Relaxed surfaces of Sr3TeO2 (Immm)

Miller indices refer to the conventional cell with roughly a = 4.4 Å, b = 5.1 Å, c = 12.7 Å. A slab's termination, or an adsorbate's site, needn't be the most stable one. Unless it was free, the lattice is the bulk crystal's, which may come from another functional.

A (011) slab (8 O, 12 Sr and 4 Te atoms), relaxed in RPBE:
24
Lattice="7.3858 0 0 -2.7073 8.5237 0 0 0 25.0502" pbc="T T F"
Te 5.659 1.733 7.762
Sr 2.426 2.968 8.72
Sr 1.105 7.508 8.866
O 0.976 5.009 9.3
O 2.213 0.678 9.489
Sr -1.261 4.122 9.997
Sr -0.039 0.159 10.156
O 3.785 3.604 10.833
O 2.443 7.751 10.974
Sr 2.074 5.287 11.441
Sr 3.529 1.191 11.49
Te -1.131 6.642 12.461
Te 0.248 2.461 12.589
Sr 4.429 3.816 13.609
Sr 2.974 7.912 13.56
O 4.059 1.352 14.076
O 2.717 5.499 14.217
Sr 1.863 0.42 14.894
Sr 0.377 4.981 15.054
O 4.289 8.425 15.561
O 5.527 4.094 15.75
Sr 5.398 1.595 16.185
Sr 4.076 6.135 16.33
Te 0.844 7.37 17.288

A (011) slab with H added as an adsorbate (1 H, 8 O, 12 Sr and 4 Te atoms, net moment 0.8 μB), relaxed in RPBE with the first 15 atoms held:
25
Lattice="7.3858 0 0 -2.7073 8.5237 0 0 0 25.0502" pbc="T T F"
Te 5.659 1.733 6.512
Sr 2.426 2.968 7.47
Sr 1.105 7.508 7.616
O 0.976 5.009 8.05
O 2.213 0.678 8.239
Sr -1.261 4.122 8.747
Sr -0.039 0.159 8.906
O 3.785 3.604 9.583
O 2.443 7.751 9.724
Sr 3.529 1.191 10.24
Sr 2.074 5.287 10.191
Te -1.131 6.642 11.211
Te 0.248 2.461 11.339
Sr 2.974 7.912 12.31
Sr 4.429 3.816 12.359
O 4.086 1.365 12.863
O 2.777 5.515 12.953
Sr 0.598 4.905 13.725
Sr 1.76 0.539 13.783
O 4.172 8.361 14.379
O 5.482 4.097 14.745
Sr 5.247 1.423 15.048
Sr 3.857 6.196 15.204
H 5.99 4.242 15.566
Te 0.717 7.226 16.056

A (011) slab with H added as an adsorbate (1 H, 8 O, 12 Sr and 4 Te atoms, net moment 1 μB), relaxed in RPBE with the first 15 atoms held:
25
Lattice="7.3858 0 0 -2.7073 8.5237 0 0 0 25.0502" pbc="T T F"
Te 5.659 1.733 6.512
Sr 2.426 2.968 7.47
Sr 1.105 7.508 7.616
O 0.976 5.009 8.05
O 2.213 0.678 8.239
Sr -1.261 4.122 8.747
Sr -0.039 0.159 8.906
O 3.785 3.604 9.583
O 2.443 7.751 9.724
Sr 3.529 1.191 10.24
Sr 2.074 5.287 10.191
Te -1.131 6.642 11.211
Te 0.248 2.461 11.339
Sr 2.974 7.912 12.31
Sr 4.429 3.816 12.359
O 4.129 1.356 12.833
O 2.722 5.509 12.963
Sr 1.898 0.667 13.842
Sr 0.482 4.81 13.942
O 4.347 8.309 14.28
O 5.534 4.177 14.466
Sr 5.791 1.764 14.924
H 0.908 2.623 14.988
Sr 4.126 6.068 15.044
Te 1.123 7.46 16.06
